Relaxed structures from a DFT study of an adlayer of CN on Co(0001)

They can include metastable forms and reference structures, such as a clean host or a free molecule. Learned potentials proposed many of the starting structures, and made any amorphous part.

A slab (C4Co64N4, net moment 102.1 μB), relaxed in rev-vdW-DF2 with the first 32 atoms held:
72
Lattice="9.913 0 0 -4.9565 8.5849 0 0 0 22.5" pbc="T T F"
Co 0 1.431 6
Co 2.478 1.431 6
Co 4.957 1.431 6
Co 7.435 1.431 6
Co -1.239 3.577 6
Co 1.239 3.577 6
Co 3.717 3.577 6
Co 6.196 3.577 6
Co -2.478 5.723 6
Co 0 5.723 6
Co 2.478 5.723 6
Co 4.957 5.723 6
Co -3.717 7.87 6
Co -1.239 7.87 6
Co 1.239 7.87 6
Co 3.717 7.87 6
Co 1.239 0.715 8.001
Co 3.717 0.715 8.001
Co 6.196 0.715 8.001
Co 8.674 0.715 8.001
Co 0 2.862 8.001
Co 2.478 2.862 8.001
Co 4.957 2.862 8.001
Co 7.435 2.862 8.001
Co -1.239 5.008 8.001
Co 1.239 5.008 8.001
Co 3.717 5.008 8.001
Co 6.196 5.008 8.001
Co -2.478 7.154 8.001
Co 0 7.154 8.001
Co 2.478 7.154 8.001
Co 4.957 7.154 8.001
Co 0.003 1.429 10.018
Co 2.466 1.432 10.045
Co 4.959 1.429 10.019
Co 7.422 1.432 10.045
Co -1.246 3.587 10.045
Co 1.27 3.559 9.999
Co 3.71 3.587 10.045
Co 6.227 3.559 9.999
Co -2.475 5.721 10.018
Co -0.012 5.724 10.045
Co 2.481 5.722 10.019
Co 4.944 5.724 10.045
Co -3.724 7.879 10.045
Co -1.208 7.851 9.999
Co 1.232 7.88 10.045
Co 3.749 7.851 9.999
Co 3.657 0.64 11.926
Co 8.613 0.641 11.926
Co 0.035 2.95 11.927
Co 4.992 2.951 11.927
Co 1.179 4.932 11.926
Co 6.135 4.934 11.926
Co -2.444 7.242 11.927
Co 2.514 7.244 11.927
Co 1.185 0.746 12.056
Co 6.141 0.747 12.056
Co 2.541 2.825 12.084
Co 7.497 2.826 12.083
Co -1.293 5.038 12.056
Co 3.663 5.04 12.056
Co 0.062 7.118 12.084
Co 5.019 7.118 12.082
C -0.042 1.454 13.308
C 4.913 1.455 13.307
C -2.519 5.746 13.308
C 2.434 5.748 13.307
N -1.12 2.076 13.446
N 3.836 2.078 13.445
N -3.596 6.368 13.448
N 1.357 6.371 13.444

A slab (C5Co64N5, net moment 102.8 μB), relaxed in rev-vdW-DF2 with the first 32 atoms held:
74
Lattice="9.913 0 0 -4.9565 8.5849 0 0 0 22.5" pbc="T T F"
Co 0 1.431 6
Co 2.478 1.431 6
Co 4.957 1.431 6
Co 7.435 1.431 6
Co -1.239 3.577 6
Co 1.239 3.577 6
Co 3.717 3.577 6
Co 6.196 3.577 6
Co -2.478 5.723 6
Co 0 5.723 6
Co 2.478 5.723 6
Co 4.957 5.723 6
Co -3.717 7.87 6
Co -1.239 7.87 6
Co 1.239 7.87 6
Co 3.717 7.87 6
Co 1.239 0.715 8.001
Co 3.717 0.715 8.001
Co 6.196 0.715 8.001
Co 8.674 0.715 8.001
Co 0 2.862 8.001
Co 2.478 2.862 8.001
Co 4.957 2.862 8.001
Co 7.435 2.862 8.001
Co -1.239 5.008 8.001
Co 1.239 5.008 8.001
Co 3.717 5.008 8.001
Co 6.196 5.008 8.001
Co -2.478 7.154 8.001
Co 0 7.154 8.001
Co 2.478 7.154 8.001
Co 4.957 7.154 8.001
Co 2.494 1.415 10.037
Co 7.438 1.445 10.025
Co 0.004 1.454 10.033
Co 1.225 3.57 10.027
Co 3.724 3.572 10.007
Co 6.202 3.553 10.049
Co -2.45 5.721 10.018
Co -0.013 5.713 10.032
Co 2.479 5.733 9.992
Co 4.958 5.739 10.018
Co -3.732 7.865 10.025
Co -1.238 7.898 10.044
Co 1.235 7.866 9.984
Co 3.728 7.859 10.031
Co 4.927 1.435 10.092
Co -1.242 3.579 10.071
Co 6.194 0.676 11.927
Co 8.701 0.721 11.918
Co 2.494 2.878 11.939
Co 1.262 5.013 11.906
Co 3.666 4.986 11.925
Co 6.25 5.026 11.894
Co 0.029 7.148 11.949
Co -2.488 7.178 11.947
Co 2.426 7.153 11.948
Co 1.247 0.695 11.954
Co 7.458 2.837 12.057
Co 0.015 2.872 12.076
Co 4.937 2.955 12.084
Co -1.222 5.004 12.071
Co 4.961 7.176 12.199
Co 3.725 0.71 12.922
C 5.052 5.706 13.309
C 3.699 7.918 13.389
C 5.274 1.523 13.516
C 2.214 1.611 13.485
N 6.367 2.108 13.499
N 1.145 2.242 13.544
N -1.198 6.297 13.539
C -1.225 7.537 13.491
N 4.773 4.58 13.707
N 2.729 7.897 14.104

A slab (C5Co64N5, net moment 102.8 μB), relaxed in rev-vdW-DF2 with the first 32 atoms held:
74
Lattice="9.913 0 0 -4.9565 8.5849 0 0 0 22.5" pbc="T T F"
Co 0 1.431 6
Co 2.478 1.431 6
Co 4.957 1.431 6
Co 7.435 1.431 6
Co -1.239 3.577 6
Co 1.239 3.577 6
Co 3.717 3.577 6
Co 6.196 3.577 6
Co -2.478 5.723 6
Co 0 5.723 6
Co 2.478 5.723 6
Co 4.957 5.723 6
Co -3.717 7.87 6
Co -1.239 7.87 6
Co 1.239 7.87 6
Co 3.717 7.87 6
Co 1.239 0.715 8.001
Co 3.717 0.715 8.001
Co 6.196 0.715 8.001
Co 8.674 0.715 8.001
Co 0 2.862 8.001
Co 2.478 2.862 8.001
Co 4.957 2.862 8.001
Co 7.435 2.862 8.001
Co -1.239 5.008 8.001
Co 1.239 5.008 8.001
Co 3.717 5.008 8.001
Co 6.196 5.008 8.001
Co -2.478 7.154 8.001
Co 0 7.154 8.001
Co 2.478 7.154 8.001
Co 4.957 7.154 8.001
Co 2.506 1.419 10.043
Co 0 1.454 10.017
Co 1.225 3.565 10.03
Co 3.714 3.57 9.976
Co 6.217 3.576 10.027
Co -0.014 5.716 10.032
Co 2.484 5.718 9.98
Co 4.955 5.722 10.019
Co -3.717 7.869 10.002
Co 1.245 7.878 10.01
Co 3.723 7.874 10.01
Co 4.952 1.401 10.068
Co 7.439 1.447 10.073
Co -1.239 3.577 10.08
Co -2.464 5.712 10.054
Co -1.242 7.887 10.066
Co 1.243 0.698 11.931
Co 2.492 2.896 11.95
Co 4.914 2.87 11.907
Co 1.245 4.998 11.903
Co 3.671 4.976 11.939
Co 2.461 7.09 11.914
Co 8.731 0.708 11.961
Co 6.202 5.017 11.963
Co -2.513 7.168 11.986
Co 0.046 7.162 11.955
Co 4.973 7.183 11.972
Co 6.244 0.679 12.082
Co -0.006 2.867 12.073
Co 7.421 2.902 12.076
Co -1.213 5.019 12.081
Co 3.693 0.735 12.915
C 4.694 5.577 13.342
C 2.912 8.482 13.389
C 2.167 1.604 13.479
C 5.156 1.69 13.516
N 1.108 2.248 13.546
N 6.193 2.369 13.537
N -1.155 6.33 13.525
C -1.206 7.57 13.497
N 5.659 6.178 13.787
N 2.052 7.796 13.9

A slab (C5Co64N5, net moment 102.9 μB), relaxed in rev-vdW-DF2 with the first 32 atoms held:
74
Lattice="9.913 0 0 -4.9565 8.5849 0 0 0 22.5" pbc="T T F"
Co 0 1.431 6
Co 2.478 1.431 6
Co 4.957 1.431 6
Co 7.435 1.431 6
Co -1.239 3.577 6
Co 1.239 3.577 6
Co 3.717 3.577 6
Co 6.196 3.577 6
Co -2.478 5.723 6
Co 0 5.723 6
Co 2.478 5.723 6
Co 4.957 5.723 6
Co -3.717 7.87 6
Co -1.239 7.87 6
Co 1.239 7.87 6
Co 3.717 7.87 6
Co 1.239 0.715 8.001
Co 3.717 0.715 8.001
Co 6.196 0.715 8.001
Co 8.674 0.715 8.001
Co 0 2.862 8.001
Co 2.478 2.862 8.001
Co 4.957 2.862 8.001
Co 7.435 2.862 8.001
Co -1.239 5.008 8.001
Co 1.239 5.008 8.001
Co 3.717 5.008 8.001
Co 6.196 5.008 8.001
Co -2.478 7.154 8.001
Co 0 7.154 8.001
Co 2.478 7.154 8.001
Co 4.957 7.154 8.001
Co 0 1.446 10.03
Co 2.503 1.417 10.045
Co 4.934 1.427 10.033
Co 7.437 1.445 10.022
Co 1.223 3.553 10.018
Co 3.72 3.596 10.034
Co 6.215 3.563 10.032
Co -2.472 5.705 10.025
Co 2.494 5.711 10.021
Co 4.944 5.721 10.04
Co -3.713 7.876 9.976
Co 1.226 7.858 10.009
Co 3.722 7.864 9.98
Co -1.237 3.578 10.072
Co -0.025 5.729 10.058
Co -1.217 7.893 10.091
Co 1.218 0.69 11.949
Co 6.193 0.685 11.925
Co 8.667 0.694 11.899
Co 2.505 2.858 11.949
Co 1.23 4.946 11.897
Co 6.185 4.964 11.931
Co -2.51 7.173 11.918
Co 2.497 7.207 11.913
Co 4.967 7.222 11.941
Co 4.93 2.853 11.959
Co 7.439 2.825 12.07
Co -0.011 2.85 12.072
Co -1.274 4.994 12.062
Co 0.086 7.116 12.12
Co 3.721 5.003 12.217
Co 3.687 0.711 12.935
C 2.369 5.7 13.338
C 5.21 6.105 13.38
C 5.238 1.541 13.494
C 2.166 1.599 13.491
N 6.341 2.11 13.521
N -1.401 6.308 13.521
C -1.353 7.547 13.532
N 1.078 2.194 13.553
N 1.516 6.516 13.671
N 5.331 5.01 13.897

A slab (C5Co64N5, net moment 102.9 μB), relaxed in rev-vdW-DF2 with the first 32 atoms held:
74
Lattice="9.913 0 0 -4.9565 8.5849 0 0 0 22.5" pbc="T T F"
Co 0 1.431 6
Co 2.478 1.431 6
Co 4.957 1.431 6
Co 7.435 1.431 6
Co -1.239 3.577 6
Co 1.239 3.577 6
Co 3.717 3.577 6
Co 6.196 3.577 6
Co -2.478 5.723 6
Co 0 5.723 6
Co 2.478 5.723 6
Co 4.957 5.723 6
Co -3.717 7.87 6
Co -1.239 7.87 6
Co 1.239 7.87 6
Co 3.717 7.87 6
Co 1.239 0.715 8.001
Co 3.717 0.715 8.001
Co 6.196 0.715 8.001
Co 8.674 0.715 8.001
Co 0 2.862 8.001
Co 2.478 2.862 8.001
Co 4.957 2.862 8.001
Co 7.435 2.862 8.001
Co -1.239 5.008 8.001
Co 1.239 5.008 8.001
Co 3.717 5.008 8.001
Co 6.196 5.008 8.001
Co -2.478 7.154 8.001
Co 0 7.154 8.001
Co 2.478 7.154 8.001
Co 4.957 7.154 8.001
Co 0.013 1.422 10.026
Co 4.936 1.43 10.032
Co 7.431 1.427 9.983
Co -1.24 3.578 9.986
Co 1.254 3.57 10.026
Co 3.699 3.569 10.035
Co 6.204 3.586 10.041
Co -2.482 5.712 10.041
Co 0.001 5.728 9.983
Co 4.976 5.712 10.035
Co -3.719 7.89 10.035
Co -1.248 7.888 10.032
Co 2.475 1.433 10.072
Co 2.484 5.748 10.05
Co 1.255 7.86 10.059
Co 3.699 7.853 10.05
Co 6.219 0.739 11.948
Co 8.649 0.749 11.942
Co 7.497 2.834 11.948
Co -0.01 2.868 11.901
Co 4.927 2.878 11.933
Co -1.185 4.968 11.948
Co 1.198 5.012 11.942
Co -0.008 7.122 11.948
Co -2.507 7.172 11.933
Co 3.728 5.025 11.964
Co 4.947 7.137 11.964
Co 1.221 0.733 12.07
Co 3.713 0.718 12.065
Co 2.454 2.868 12.07
Co 6.177 5.019 12.17
Co 2.465 7.162 12.911
C 6.397 3.167 13.383
C -2.022 5.754 13.383
N 0.06 0.145 13.527
N 4.826 0.075 13.544
N 2.383 4.168 13.527
C 2.442 5.407 13.495
C 0.941 8.041 13.494
C 3.973 8.059 13.495
N 5.407 3.663 13.883
N -2.947 6.364 13.883

A slab (C6Co64N6, net moment 102.8 μB), relaxed in rev-vdW-DF2 with the first 32 atoms held:
76
Lattice="9.913 0 0 -4.9565 8.5849 0 0 0 22.5" pbc="T T F"
Co 0 1.431 6
Co 2.478 1.431 6
Co 4.957 1.431 6
Co 7.435 1.431 6
Co -1.239 3.577 6
Co 1.239 3.577 6
Co 3.717 3.577 6
Co 6.196 3.577 6
Co -2.478 5.723 6
Co 0 5.723 6
Co 2.478 5.723 6
Co 4.957 5.723 6
Co -3.717 7.87 6
Co -1.239 7.87 6
Co 1.239 7.87 6
Co 3.717 7.87 6
Co 1.239 0.715 8.001
Co 3.717 0.715 8.001
Co 6.196 0.715 8.001
Co 8.674 0.715 8.001
Co 0 2.862 8.001
Co 2.478 2.862 8.001
Co 4.957 2.862 8.001
Co 7.435 2.862 8.001
Co -1.239 5.008 8.001
Co 1.239 5.008 8.001
Co 3.717 5.008 8.001
Co 6.196 5.008 8.001
Co -2.478 7.154 8.001
Co 0 7.154 8.001
Co 2.478 7.154 8.001
Co 4.957 7.154 8.001
Co 0.027 1.415 10.04
Co 4.973 1.442 10.019
Co 7.435 1.435 10.009
Co -1.252 3.587 10.029
Co 1.246 3.574 10.001
Co 6.18 3.574 10.029
Co -2.482 5.708 10.03
Co -0.028 5.719 10.022
Co 2.478 5.747 10.024
Co 4.961 5.728 9.997
Co -3.714 7.907 10.044
Co -1.234 7.856 9.969
Co 2.464 1.442 10.061
Co 3.721 3.565 10.06
Co 1.257 7.85 10.058
Co 3.703 7.866 10.064
Co 3.76 0.641 11.88
Co 0.011 2.872 11.909
Co 1.199 5.023 11.898
Co 3.736 5.049 11.938
Co 5.007 7.142 11.946
Co -2.452 7.158 11.907
Co 6.218 0.699 11.961
Co 8.679 0.779 11.952
Co 4.954 2.828 12.049
Co 7.385 2.814 11.963
Co 6.121 4.989 11.955
Co -0.018 7.157 11.954
Co 2.435 2.991 12.075
Co -1.24 5.026 12.182
Co 1.289 0.732 12.347
Co 2.485 7.202 12.581
C 2.725 1.45 13.379
N 3.817 2.038 13.437
C -1.178 3.598 13.357
C 2.425 5.563 13.402
C -2.481 5.77 13.36
C 3.907 8 13.421
C 1.021 7.926 13.552
N -4.944 8.576 13.637
N 2.274 4.393 13.72
N 8.366 2.593 13.926
N 6.404 5.857 13.991
N 0.181 8.064 14.388

A slab (C6Co64N6, net moment 102.5 μB), relaxed in rev-vdW-DF2 with the first 32 atoms held:
76
Lattice="9.913 0 0 -4.9565 8.5849 0 0 0 22.5" pbc="T T F"
Co 0 1.431 6
Co 2.478 1.431 6
Co 4.957 1.431 6
Co 7.435 1.431 6
Co -1.239 3.577 6
Co 1.239 3.577 6
Co 3.717 3.577 6
Co 6.196 3.577 6
Co -2.478 5.723 6
Co 0 5.723 6
Co 2.478 5.723 6
Co 4.957 5.723 6
Co -3.717 7.87 6
Co -1.239 7.87 6
Co 1.239 7.87 6
Co 3.717 7.87 6
Co 1.239 0.715 8.001
Co 3.717 0.715 8.001
Co 6.196 0.715 8.001
Co 8.674 0.715 8.001
Co 0 2.862 8.001
Co 2.478 2.862 8.001
Co 4.957 2.862 8.001
Co 7.435 2.862 8.001
Co -1.239 5.008 8.001
Co 1.239 5.008 8.001
Co 3.717 5.008 8.001
Co 6.196 5.008 8.001
Co -2.478 7.154 8.001
Co 0 7.154 8.001
Co 2.478 7.154 8.001
Co 4.957 7.154 8.001
Co 2.485 1.398 10.043
Co 7.44 1.443 10.026
Co 0.001 1.452 10.047
Co 1.22 3.57 9.996
Co 3.73 3.567 9.988
Co -2.459 5.711 10.003
Co 2.468 5.727 9.983
Co 4.957 5.734 9.994
Co -3.736 7.873 10.016
Co 1.226 7.867 10.001
Co 3.736 7.867 10.022
Co 4.923 1.441 10.089
Co -1.241 3.581 10.07
Co 6.201 3.553 10.056
Co -0.015 5.721 10.069
Co -1.214 7.895 10.054
Co 6.188 0.689 11.928
Co 8.673 0.734 11.937
Co 2.509 2.859 11.882
Co 1.27 4.966 11.931
Co 3.667 4.992 11.89
Co 6.232 5.024 11.896
Co -2.476 7.197 11.885
Co 2.487 7.198 11.907
Co 1.224 0.704 12.006
Co 7.453 2.838 12.066
Co 0.016 2.903 12.062
Co 4.939 2.961 12.106
Co -1.277 5.009 12.072
Co 0.05 7.138 12.103
Co 4.96 7.174 12.143
Co 3.705 0.736 12.947
C 4.955 5.733 13.267
C 1.509 6.083 13.389
C 5.275 1.507 13.534
C 2.243 1.709 13.506
N 6.374 2.079 13.512
N 1.219 2.401 13.523
N -1.457 6.339 13.541
C -1.388 7.575 13.534
C 4.593 8.377 13.517
N 4.831 4.588 13.691
N 1.614 7.173 13.904
N 9.184 0.387 14.477

A slab (C6Co64N6, net moment 102.7 μB), relaxed in rev-vdW-DF2 with the first 32 atoms held:
76
Lattice="9.913 0 0 -4.9565 8.5849 0 0 0 22.5" pbc="T T F"
Co 0 1.431 6
Co 2.478 1.431 6
Co 4.957 1.431 6
Co 7.435 1.431 6
Co -1.239 3.577 6
Co 1.239 3.577 6
Co 3.717 3.577 6
Co 6.196 3.577 6
Co -2.478 5.723 6
Co 0 5.723 6
Co 2.478 5.723 6
Co 4.957 5.723 6
Co -3.717 7.87 6
Co -1.239 7.87 6
Co 1.239 7.87 6
Co 3.717 7.87 6
Co 1.239 0.715 8.001
Co 3.717 0.715 8.001
Co 6.196 0.715 8.001
Co 8.674 0.715 8.001
Co 0 2.862 8.001
Co 2.478 2.862 8.001
Co 4.957 2.862 8.001
Co 7.435 2.862 8.001
Co -1.239 5.008 8.001
Co 1.239 5.008 8.001
Co 3.717 5.008 8.001
Co 6.196 5.008 8.001
Co -2.478 7.154 8.001
Co 0 7.154 8.001
Co 2.478 7.154 8.001
Co 4.957 7.154 8.001
Co 0.026 1.416 10.045
Co 2.461 1.446 10.04
Co 4.969 1.437 10.021
Co 7.428 1.435 10.014
Co -1.251 3.588 10.027
Co 1.249 3.575 10.01
Co 6.184 3.576 10.012
Co -2.478 5.707 10.027
Co -0.025 5.722 10.027
Co 2.479 5.748 10.027
Co 4.962 5.726 9.996
Co -3.714 7.906 10.044
Co -1.227 7.857 9.972
Co 3.718 3.563 10.06
Co 1.261 7.853 10.072
Co 3.705 7.865 10.065
Co 3.709 0.652 11.87
Co 8.665 0.782 11.945
Co -0.001 2.88 11.907
Co 1.202 5.023 11.903
Co 3.739 5.039 11.938
Co -2.451 7.15 11.898
Co 5.008 7.133 11.949
Co 6.195 0.707 11.989
Co 4.972 2.838 12.026
Co 7.385 2.817 11.964
Co 6.126 4.99 11.952
Co -0.019 7.166 11.967
Co 2.429 2.969 12.096
Co 1.281 0.74 12.25
Co -1.233 5.025 12.188
Co 2.502 7.204 12.591
C 3.87 2.062 13.332
C -1.181 3.598 13.365
C 2.438 5.558 13.402
C -2.467 5.778 13.356
C 3.936 8.022 13.419
N 2.809 1.455 13.537
N 0.04 0.024 13.617
C 1.043 7.914 13.572
N 2.271 4.385 13.711
N 8.347 2.605 13.942
N 6.405 5.903 13.96
N 0.217 8.062 14.42

A slab (C6Co64N6, net moment 102.4 μB), relaxed in rev-vdW-DF2 with the first 32 atoms held:
76
Lattice="9.913 0 0 -4.9565 8.5849 0 0 0 22.5" pbc="T T F"
Co 0 1.431 6
Co 2.478 1.431 6
Co 4.957 1.431 6
Co 7.435 1.431 6
Co -1.239 3.577 6
Co 1.239 3.577 6
Co 3.717 3.577 6
Co 6.196 3.577 6
Co -2.478 5.723 6
Co 0 5.723 6
Co 2.478 5.723 6
Co 4.957 5.723 6
Co -3.717 7.87 6
Co -1.239 7.87 6
Co 1.239 7.87 6
Co 3.717 7.87 6
Co 1.239 0.715 8.001
Co 3.717 0.715 8.001
Co 6.196 0.715 8.001
Co 8.674 0.715 8.001
Co 0 2.862 8.001
Co 2.478 2.862 8.001
Co 4.957 2.862 8.001
Co 7.435 2.862 8.001
Co -1.239 5.008 8.001
Co 1.239 5.008 8.001
Co 3.717 5.008 8.001
Co 6.196 5.008 8.001
Co -2.478 7.154 8.001
Co 0 7.154 8.001
Co 2.478 7.154 8.001
Co 4.957 7.154 8.001
Co 2.483 1.403 10.038
Co 7.442 1.442 10.019
Co 0 1.452 10.041
Co 1.223 3.577 10.021
Co 3.732 3.565 9.999
Co -2.456 5.714 10.005
Co 2.466 5.734 9.995
Co 4.956 5.735 9.998
Co -3.736 7.865 10.022
Co 1.234 7.867 9.985
Co 3.738 7.863 10.022
Co 4.918 1.44 10.083
Co 6.199 3.547 10.056
Co -1.242 3.578 10.066
Co -0.015 5.715 10.053
Co -1.226 7.894 10.057
Co 6.186 0.684 11.912
Co 8.665 0.718 11.925
Co 2.514 2.846 11.906
Co 1.254 4.988 11.941
Co 3.654 4.99 11.897
Co 6.241 5.019 11.886
Co -2.484 7.182 11.912
Co 2.462 7.18 11.944
Co 1.232 0.692 11.981
Co 0.042 7.152 12.009
Co 7.46 2.832 12.06
Co 0.019 2.887 12.064
Co 4.944 2.957 12.132
Co -1.264 5.003 12.062
Co 4.95 7.167 12.171
Co 3.727 0.704 12.951
C 4.991 5.705 13.265
C 5.298 1.48 13.537
C 2.24 1.649 13.508
N 6.394 2.057 13.507
N 1.196 2.313 13.509
N -1.374 6.297 13.526
C 1.785 6.304 13.462
C -1.311 7.533 13.52
C 4.419 8.301 13.54
N 4.865 4.546 13.652
N 1.516 5.558 14.348
N 8.96 0.345 14.458

A slab (C7Co64N7, net moment 102.4 μB), relaxed in rev-vdW-DF2 with the first 32 atoms held:
78
Lattice="9.913 0 0 -4.9565 8.5849 0 0 0 22.5" pbc="T T F"
Co 0 1.431 6
Co 2.478 1.431 6
Co 4.957 1.431 6
Co 7.435 1.431 6
Co -1.239 3.577 6
Co 1.239 3.577 6
Co 3.717 3.577 6
Co 6.196 3.577 6
Co -2.478 5.723 6
Co 0 5.723 6
Co 2.478 5.723 6
Co 4.957 5.723 6
Co -3.717 7.87 6
Co -1.239 7.87 6
Co 1.239 7.87 6
Co 3.717 7.87 6
Co 1.239 0.715 8.001
Co 3.717 0.715 8.001
Co 6.196 0.715 8.001
Co 8.674 0.715 8.001
Co 0 2.862 8.001
Co 2.478 2.862 8.001
Co 4.957 2.862 8.001
Co 7.435 2.862 8.001
Co -1.239 5.008 8.001
Co 1.239 5.008 8.001
Co 3.717 5.008 8.001
Co 6.196 5.008 8.001
Co -2.478 7.154 8.001
Co 0 7.154 8.001
Co 2.478 7.154 8.001
Co 4.957 7.154 8.001
Co 0.018 1.428 10.009
Co 2.468 1.44 10.046
Co 4.969 1.396 10.015
Co 7.406 1.427 10.022
Co -1.233 3.597 10.018
Co 1.261 3.567 10.023
Co 3.693 3.568 9.995
Co 6.199 3.595 10.03
Co -0.019 5.727 10.028
Co 4.983 5.715 10.022
Co 2.474 5.751 10.028
Co 3.703 7.849 10.032
Co -3.723 7.9 10.018
Co -1.237 7.864 9.993
Co -2.487 5.701 10.05
Co 1.263 7.866 10.116
Co 3.679 0.702 11.927
Co 8.663 0.737 11.882
Co 4.902 2.84 11.861
Co 0.002 2.853 11.901
Co 1.22 5.007 11.915
Co 3.735 5.006 11.897
Co 4.976 7.137 11.944
Co -2.5 7.171 11.889
Co 7.489 2.845 11.95
Co -0.042 7.18 11.966
Co 6.169 0.757 12.139
Co 2.489 2.892 12.127
Co 1.209 0.739 12.151
Co -1.185 5.018 12.155
Co 6.146 4.994 12.214
Co 2.47 7.17 12.611
C 6.054 3.463 13.35
C 2.499 5.509 13.391
C -2.212 5.902 13.371
C 3.869 8.04 13.415
C 2.578 1.324 13.488
N 6.143 2.248 13.53
C -0.687 3.851 13.507
N -0.061 0.114 13.558
N 2.527 4.296 13.593
C 0.988 7.791 13.605
N -3.142 6.439 13.937
N -0.422 3.122 14.407
N 0.07 7.737 14.366
N 2.934 1.31 14.619

A slab (C7Co64N7, net moment 102.3 μB), relaxed in rev-vdW-DF2 with the first 32 atoms held:
78
Lattice="9.913 0 0 -4.9565 8.5849 0 0 0 22.5" pbc="T T F"
Co 0 1.431 6
Co 2.478 1.431 6
Co 4.957 1.431 6
Co 7.435 1.431 6
Co -1.239 3.577 6
Co 1.239 3.577 6
Co 3.717 3.577 6
Co 6.196 3.577 6
Co -2.478 5.723 6
Co 0 5.723 6
Co 2.478 5.723 6
Co 4.957 5.723 6
Co -3.717 7.87 6
Co -1.239 7.87 6
Co 1.239 7.87 6
Co 3.717 7.87 6
Co 1.239 0.715 8.001
Co 3.717 0.715 8.001
Co 6.196 0.715 8.001
Co 8.674 0.715 8.001
Co 0 2.862 8.001
Co 2.478 2.862 8.001
Co 4.957 2.862 8.001
Co 7.435 2.862 8.001
Co -1.239 5.008 8.001
Co 1.239 5.008 8.001
Co 3.717 5.008 8.001
Co 6.196 5.008 8.001
Co -2.478 7.154 8.001
Co 0 7.154 8.001
Co 2.478 7.154 8.001
Co 4.957 7.154 8.001
Co 0.034 1.43 10.022
Co 2.479 1.392 10.025
Co 7.437 1.426 9.981
Co 6.178 3.55 10.009
Co -1.246 3.592 10.02
Co 1.234 3.599 9.982
Co 3.738 3.585 10
Co -2.477 5.713 9.992
Co -0.003 5.694 10.032
Co 4.948 5.732 10.011
Co -1.245 7.877 9.996
Co 1.259 7.869 10.032
Co 4.938 1.437 10.1
Co 2.467 5.747 10.092
Co 3.705 7.841 10.063
Co -3.743 7.898 10.071
Co 2.449 2.862 11.828
Co 8.692 0.752 11.884
Co 7.458 2.833 11.912
Co 0.001 2.869 11.906
Co 6.144 4.949 11.896
Co -2.482 7.147 11.897
Co -0.009 7.109 11.87
Co 6.253 0.727 11.977
Co 1.26 4.975 12.046
Co 3.723 4.984 11.966
Co 3.751 0.572 12.108
Co -1.228 4.997 12.147
Co 5.033 7.082 12.07
Co 4.941 2.851 12.223
Co 1.242 0.758 12.271
Co 2.479 7.159 12.586
C 3.582 2.266 13.318
C -2.493 5.687 13.279
C 0.988 7.852 13.421
C 3.85 8.064 13.416
C 6.249 2.536 13.497
C -0.187 4.178 13.465
N 9.796 0.171 13.635
N 2.565 1.625 13.583
C 2.692 5.581 13.609
N -3.538 6.219 13.648
N -0.129 8.232 13.738
N 7.06 2.276 14.33
N 0.203 3.558 14.404
N 3.127 4.869 14.458

A slab (C7Co64N7, net moment 102.7 μB), relaxed in rev-vdW-DF2 with the first 32 atoms held:
78
Lattice="9.913 0 0 -4.9565 8.5849 0 0 0 22.5" pbc="T T F"
Co 0 1.431 6
Co 2.478 1.431 6
Co 4.957 1.431 6
Co 7.435 1.431 6
Co -1.239 3.577 6
Co 1.239 3.577 6
Co 3.717 3.577 6
Co 6.196 3.577 6
Co -2.478 5.723 6
Co 0 5.723 6
Co 2.478 5.723 6
Co 4.957 5.723 6
Co -3.717 7.87 6
Co -1.239 7.87 6
Co 1.239 7.87 6
Co 3.717 7.87 6
Co 1.239 0.715 8.001
Co 3.717 0.715 8.001
Co 6.196 0.715 8.001
Co 8.674 0.715 8.001
Co 0 2.862 8.001
Co 2.478 2.862 8.001
Co 4.957 2.862 8.001
Co 7.435 2.862 8.001
Co -1.239 5.008 8.001
Co 1.239 5.008 8.001
Co 3.717 5.008 8.001
Co 6.196 5.008 8.001
Co -2.478 7.154 8.001
Co 0 7.154 8.001
Co 2.478 7.154 8.001
Co 4.957 7.154 8.001
Co 0.03 1.424 10.02
Co 2.479 1.404 10.032
Co 7.428 1.418 9.991
Co -1.236 3.592 10.002
Co 1.232 3.593 9.986
Co 3.724 3.586 9.999
Co -2.491 5.699 10.025
Co -0.001 5.702 10.022
Co 4.976 5.703 10.031
Co 3.701 7.844 10.017
Co -3.725 7.899 10.021
Co -1.25 7.874 9.995
Co 4.954 1.421 10.095
Co 6.175 3.578 10.051
Co 2.467 5.747 10.086
Co 1.262 7.877 10.055
Co 2.448 2.885 11.847
Co 8.684 0.716 11.886
Co -0.013 2.848 11.907
Co 7.494 2.822 11.881
Co -2.525 7.147 11.885
Co -0.02 7.126 11.868
Co 4.963 7.116 11.91
Co 1.249 4.967 12.044
Co 3.722 5.016 11.953
Co 3.747 0.6 12.098
Co 6.245 0.783 12.089
Co 4.824 2.85 12.065
Co -1.211 5.03 12.11
Co 6.193 4.976 12.155
Co 1.196 0.705 12.275
Co 2.459 7.129 12.552
C 6.218 3.509 13.345
C 2.457 1.556 13.378
C -2.235 5.887 13.417
C 1.008 7.832 13.43
C 3.867 7.961 13.378
N 3.462 2.242 13.544
C -0.286 4.13 13.46
N 6.467 2.336 13.609
C 2.611 5.507 13.585
N 9.828 0.022 13.657
N -0.095 8.297 13.68
N -2.76 6.539 14.273
N 0.026 3.414 14.36
N 2.954 4.924 14.563
